Relaxed surfaces of Sc3AsS (Pnma)

Miller indices refer to the conventional cell with roughly a = 10.3 Å, b = 3.8 Å, c = 10.1 Å. A slab's termination, or an adsorbate's site, needn't be the most stable one. Unless it was free, the lattice is the bulk crystal's, which may come from another functional.

A (013) slab (16 As, 16 S and 48 Sc atoms), relaxed in RPBE:
80
Lattice="10.2545 0 0 0 15.2543 0 0 0 23.7447" pbc="T T F"
As 8.4 6.315 7.374
As 6.981 13.942 7.374
S 5.131 3.542 7.547
S 10.251 11.169 7.547
Sc 5.65 0.979 7.888
Sc 7.759 3.736 7.914
Sc 9.731 8.606 7.888
Sc 7.623 11.364 7.914
Sc 3.922 5.816 7.954
Sc 1.205 13.443 7.954
Sc 8.894 0.516 8.158
Sc 6.488 8.143 8.158
S 0.019 2.747 8.459
Sc 2.804 2.922 8.549
S 5.108 10.374 8.459
Sc 2.323 10.549 8.549
As 3.142 0.093 8.589
Sc 0.45 5.394 8.596
As 1.986 7.72 8.589
Sc 4.677 13.021 8.596
S 5.322 6.485 10.043
S 10.06 14.112 10.043
As 7.101 1.465 10.071
As 8.281 9.093 10.071
Sc 5.605 3.797 10.266
Sc 7.989 6.271 10.252
Sc 9.777 11.424 10.266
Sc 7.393 13.898 10.252
Sc 1.182 1.049 10.382
Sc 3.945 8.676 10.382
Sc 9.026 3.37 10.765
Sc 6.356 10.997 10.765
Sc 2.881 5.655 10.909
Sc 2.246 13.282 10.909
Sc 4.639 0.554 11.02
Sc 0.489 8.181 11.02
As 3.144 2.855 11.232
S 0.172 5.544 11.203
As 1.984 10.482 11.232
S 4.955 13.171 11.203
S 10.082 1.641 12.542
As 7.111 4.329 12.513
S 5.299 9.268 12.542
As 8.271 11.956 12.513
Sc 5.616 6.631 12.725
Sc 9.766 14.258 12.725
Sc 7.373 1.529 12.836
Sc 8.008 9.156 12.836
Sc 1.229 3.815 12.98
Sc 3.899 11.442 12.98
Sc 9.072 6.135 13.363
Sc 6.309 13.762 13.363
Sc 2.266 0.914 13.493
Sc 4.65 3.387 13.479
Sc 2.862 8.541 13.493
Sc 0.478 11.014 13.479
S 4.933 0.7 13.701
As 3.154 5.719 13.674
S 0.194 8.327 13.701
As 1.974 13.346 13.674
Sc 9.804 1.79 15.149
Sc 5.577 9.417 15.149
Sc 7.45 4.263 15.195
As 7.113 7.092 15.156
Sc 7.932 11.89 15.195
As 8.269 14.719 15.156
S 10.235 4.438 15.285
S 5.146 12.065 15.285
Sc 1.361 6.668 15.587
Sc 3.767 14.295 15.587
Sc 6.333 1.368 15.791
Sc 2.496 3.448 15.831
Sc 9.049 8.995 15.791
Sc 2.631 11.075 15.831
Sc 4.604 6.206 15.857
Sc 0.523 13.833 15.857
S 5.124 3.642 16.197
S 0.004 11.269 16.197
As 1.854 0.869 16.371
As 3.273 8.497 16.371

A (013) slab with H added as an adsorbate (16 As, 1 H, 16 S and 48 Sc atoms), relaxed in RPBE with the first 40 atoms held:
81
Lattice="10.2545 0 0 0 15.2543 0 0 0 23.7447" pbc="T T F"
As 8.4 6.315 6.124
As 6.981 13.942 6.124
S 5.131 3.542 6.297
S 10.251 11.169 6.297
Sc 5.65 0.979 6.638
Sc 9.731 8.606 6.638
Sc 7.759 3.736 6.664
Sc 3.922 5.816 6.704
Sc 7.623 11.364 6.664
Sc 1.205 13.443 6.704
Sc 8.894 0.516 6.908
Sc 6.488 8.143 6.908
S 0.019 2.747 7.209
S 5.108 10.374 7.209
As 3.142 0.093 7.339
Sc 2.804 2.922 7.299
Sc 0.45 5.394 7.346
As 1.986 7.72 7.339
Sc 2.323 10.549 7.299
Sc 4.677 13.021 7.346
As 7.101 1.465 8.821
S 5.322 6.485 8.793
As 8.281 9.093 8.821
S 10.06 14.112 8.793
Sc 5.605 3.797 9.016
Sc 7.989 6.271 9.002
Sc 9.777 11.424 9.016
Sc 7.393 13.898 9.002
Sc 1.182 1.049 9.132
Sc 3.945 8.676 9.132
Sc 9.026 3.37 9.515
Sc 6.356 10.997 9.515
Sc 2.881 5.655 9.659
Sc 2.246 13.282 9.659
Sc 4.639 0.554 9.77
Sc 0.489 8.181 9.77
As 3.144 2.855 9.982
S 0.172 5.544 9.953
As 1.984 10.482 9.982
S 4.955 13.171 9.953
S 10.087 1.646 11.297
As 7.113 4.321 11.27
S 5.297 9.264 11.296
As 8.272 11.957 11.264
Sc 5.644 6.632 11.486
Sc 9.768 14.259 11.475
Sc 7.374 1.524 11.585
Sc 8.007 9.161 11.591
Sc 1.238 3.825 11.744
Sc 3.902 11.447 11.725
Sc 9.072 6.143 12.131
Sc 6.311 13.759 12.114
Sc 2.266 0.918 12.248
Sc 4.646 3.379 12.239
Sc 2.85 8.555 12.234
Sc 0.476 11.018 12.228
As 3.175 5.741 12.37
As 1.976 13.351 12.424
S 4.934 0.695 12.453
S 0.193 8.334 12.461
Sc 9.803 1.788 13.909
As 7.1 7.091 13.926
Sc 5.58 9.41 13.907
As 8.276 14.715 13.904
Sc 7.437 4.273 13.955
S 10.216 4.433 14.016
Sc 7.927 11.889 13.95
S 5.143 12.061 14.037
Sc 1.407 6.622 14.295
Sc 3.764 14.296 14.34
Sc 6.345 1.351 14.539
Sc 9.049 8.985 14.547
Sc 2.496 3.435 14.62
Sc 4.536 6.166 14.612
Sc 2.627 11.083 14.577
Sc 0.523 13.825 14.61
S 5.138 3.612 14.944
S 0.001 11.264 14.953
As 1.841 0.861 15.136
As 3.281 8.519 15.093
H 2.657 5.37 15.386

A (013) slab with H added as an adsorbate (16 As, 1 H, 16 S and 48 Sc atoms), relaxed in RPBE with the first 40 atoms held:
81
Lattice="10.2545 0 0 0 15.2543 0 0 0 23.7447" pbc="T T F"
As 8.4 6.315 6.124
As 6.981 13.942 6.124
S 5.131 3.542 6.297
S 10.251 11.169 6.297
Sc 5.65 0.979 6.638
Sc 9.731 8.606 6.638
Sc 7.759 3.736 6.664
Sc 3.922 5.816 6.704
Sc 7.623 11.364 6.664
Sc 1.205 13.443 6.704
Sc 8.894 0.516 6.908
Sc 6.488 8.143 6.908
S 0.019 2.747 7.209
S 5.108 10.374 7.209
As 3.142 0.093 7.339
Sc 2.804 2.922 7.299
Sc 0.45 5.394 7.346
As 1.986 7.72 7.339
Sc 2.323 10.549 7.299
Sc 4.677 13.021 7.346
As 7.101 1.465 8.821
S 5.322 6.485 8.793
As 8.281 9.093 8.821
S 10.06 14.112 8.793
Sc 5.605 3.797 9.016
Sc 7.989 6.271 9.002
Sc 9.777 11.424 9.016
Sc 7.393 13.898 9.002
Sc 1.182 1.049 9.132
Sc 3.945 8.676 9.132
Sc 9.026 3.37 9.515
Sc 6.356 10.997 9.515
Sc 2.881 5.655 9.659
Sc 2.246 13.282 9.659
Sc 4.639 0.554 9.77
Sc 0.489 8.181 9.77
As 3.144 2.855 9.982
S 0.172 5.544 9.953
As 1.984 10.482 9.982
S 4.955 13.171 9.953
S 10.083 1.64 11.293
As 7.106 4.334 11.255
S 5.294 9.272 11.291
As 8.274 11.954 11.272
Sc 5.605 6.63 11.475
Sc 9.763 14.261 11.478
Sc 7.373 1.534 11.59
Sc 8.01 9.161 11.602
Sc 1.231 3.809 11.718
Sc 3.893 11.447 11.734
Sc 9.073 6.122 12.093
Sc 6.309 13.766 12.114
Sc 2.266 0.922 12.243
Sc 4.649 3.4 12.229
Sc 0.488 11.021 12.235
Sc 2.87 8.536 12.257
S 0.191 8.316 12.449
As 1.976 13.362 12.417
S 4.933 0.706 12.454
As 3.141 5.722 12.455
Sc 9.809 1.805 13.901
Sc 7.446 4.275 13.938
As 7.124 7.099 13.865
Sc 5.611 9.431 13.895
As 8.272 14.736 13.906
S 10.237 4.471 14.017
Sc 7.947 11.919 13.964
S 5.149 12.075 14.03
Sc 3.77 14.302 14.337
Sc 6.33 1.38 14.545
Sc 1.303 6.771 14.465
Sc 2.493 3.479 14.566
Sc 4.631 6.221 14.597
Sc 9.125 8.946 14.592
Sc 2.636 11.065 14.598
Sc 0.536 13.848 14.603
S 0.01 11.285 14.943
S 5.12 3.653 14.951
As 1.862 0.892 15.117
As 3.358 8.515 15.127
H 10.2 7.647 15.631

A (013) slab with CH3 added as an adsorbate (16 As, 1 C, 3 H, 16 S and 48 Sc atoms), relaxed in RPBE with the first 40 atoms held:
84
Lattice="10.2545 0 0 0 15.2543 0 0 0 23.7447" pbc="T T F"
As 8.4 6.315 6.124
As 6.981 13.942 6.124
S 5.131 3.542 6.297
S 10.251 11.169 6.297
Sc 5.65 0.979 6.638
Sc 9.731 8.606 6.638
Sc 7.759 3.736 6.664
Sc 3.922 5.816 6.704
Sc 7.623 11.364 6.664
Sc 1.205 13.443 6.704
Sc 8.894 0.516 6.908
Sc 6.488 8.143 6.908
S 0.019 2.747 7.209
S 5.108 10.374 7.209
As 3.142 0.093 7.339
Sc 2.804 2.922 7.299
Sc 0.45 5.394 7.346
As 1.986 7.72 7.339
Sc 2.323 10.549 7.299
Sc 4.677 13.021 7.346
As 7.101 1.465 8.821
S 5.322 6.485 8.793
As 8.281 9.093 8.821
S 10.06 14.112 8.793
Sc 5.605 3.797 9.016
Sc 7.989 6.271 9.002
Sc 9.777 11.424 9.016
Sc 7.393 13.898 9.002
Sc 1.182 1.049 9.132
Sc 3.945 8.676 9.132
Sc 9.026 3.37 9.515
Sc 6.356 10.997 9.515
Sc 2.881 5.655 9.659
Sc 2.246 13.282 9.659
Sc 4.639 0.554 9.77
Sc 0.489 8.181 9.77
As 3.144 2.855 9.982
S 0.172 5.544 9.953
As 1.984 10.482 9.982
S 4.955 13.171 9.953
S 10.082 1.639 11.293
As 7.104 4.334 11.251
S 5.295 9.271 11.292
As 8.277 11.949 11.279
Sc 5.6 6.629 11.472
Sc 9.763 14.259 11.479
Sc 7.372 1.535 11.589
Sc 8.011 9.156 11.604
Sc 1.229 3.808 11.717
Sc 3.896 11.448 11.728
Sc 9.072 6.121 12.092
Sc 6.311 13.765 12.115
Sc 2.265 0.923 12.245
Sc 4.645 3.404 12.231
Sc 0.49 11.018 12.238
Sc 2.869 8.538 12.259
As 1.979 13.361 12.417
S 4.932 0.706 12.453
As 3.133 5.723 12.458
S 0.192 8.316 12.464
Sc 9.805 1.807 13.902
Sc 7.436 4.276 13.93
As 7.117 7.098 13.85
Sc 5.62 9.434 13.895
As 8.272 14.735 13.908
S 10.226 4.478 14.009
Sc 7.956 11.914 13.974
S 5.157 12.082 14.022
Sc 3.771 14.309 14.34
Sc 6.328 1.384 14.544
Sc 1.276 6.795 14.497
Sc 2.487 3.493 14.568
Sc 4.618 6.225 14.596
Sc 9.147 8.91 14.622
Sc 2.65 11.084 14.585
Sc 0.54 13.852 14.602
S 0.025 11.282 14.941
S 5.116 3.656 14.952
As 1.86 0.9 15.117
As 3.365 8.535 15.12
C 10.137 7.585 16.3
H 9.112 7.238 16.546
H 0.536 6.824 16.779
H 0.083 8.498 16.894

A (013) slab with CH3 added as an adsorbate (16 As, 1 C, 3 H, 16 S and 48 Sc atoms), relaxed in RPBE with the first 40 atoms held:
84
Lattice="10.2545 0 0 0 15.2543 0 0 0 23.7447" pbc="T T F"
As 8.4 6.315 6.124
As 6.981 13.942 6.124
S 5.131 3.542 6.297
S 10.251 11.169 6.297
Sc 5.65 0.979 6.638
Sc 9.731 8.606 6.638
Sc 7.759 3.736 6.664
Sc 3.922 5.816 6.704
Sc 7.623 11.364 6.664
Sc 1.205 13.443 6.704
Sc 8.894 0.516 6.908
Sc 6.488 8.143 6.908
S 0.019 2.747 7.209
S 5.108 10.374 7.209
As 3.142 0.093 7.339
Sc 2.804 2.922 7.299
Sc 0.45 5.394 7.346
As 1.986 7.72 7.339
Sc 2.323 10.549 7.299
Sc 4.677 13.021 7.346
As 7.101 1.465 8.821
S 5.322 6.485 8.793
As 8.281 9.093 8.821
S 10.06 14.112 8.793
Sc 5.605 3.797 9.016
Sc 7.989 6.271 9.002
Sc 9.777 11.424 9.016
Sc 7.393 13.898 9.002
Sc 1.182 1.049 9.132
Sc 3.945 8.676 9.132
Sc 9.026 3.37 9.515
Sc 6.356 10.997 9.515
Sc 2.881 5.655 9.659
Sc 2.246 13.282 9.659
Sc 4.639 0.554 9.77
Sc 0.489 8.181 9.77
As 3.144 2.855 9.982
S 0.172 5.544 9.953
As 1.984 10.482 9.982
S 4.955 13.171 9.953
S 10.086 1.634 11.294
As 7.108 4.327 11.265
S 5.299 9.266 11.292
As 8.268 11.948 11.269
Sc 5.614 6.629 11.476
Sc 9.749 14.254 11.491
Sc 7.373 1.532 11.592
Sc 8.007 9.146 11.583
Sc 1.224 3.82 11.718
Sc 3.899 11.442 11.722
Sc 9.07 6.13 12.113
Sc 6.309 13.773 12.133
Sc 2.276 0.912 12.225
Sc 4.649 3.388 12.228
Sc 2.862 8.542 12.243
Sc 0.474 10.999 12.232
As 3.149 5.72 12.424
S 0.194 8.318 12.447
As 1.965 13.34 12.412
S 4.929 0.704 12.459
Sc 9.795 1.787 13.896
As 7.106 7.088 13.904
Sc 5.579 9.412 13.901
As 8.283 14.716 13.931
Sc 7.448 4.264 13.951
S 10.235 4.435 14.031
Sc 7.95 11.901 13.954
S 5.179 12.053 13.989
Sc 1.36 6.67 14.34
Sc 3.724 14.232 14.349
Sc 9.044 8.974 14.536
Sc 6.313 1.35 14.554
Sc 2.498 3.473 14.571
Sc 4.597 6.208 14.609
Sc 2.643 11.092 14.603
Sc 0.586 13.805 14.634
S 10.247 11.236 14.935
S 5.122 3.642 14.95
As 1.841 0.914 15.057
As 3.277 8.508 15.121
C 2.654 12.989 16.247
H 3.47 13.64 16.64
H 2.877 12.012 16.738
H 1.773 13.35 16.814
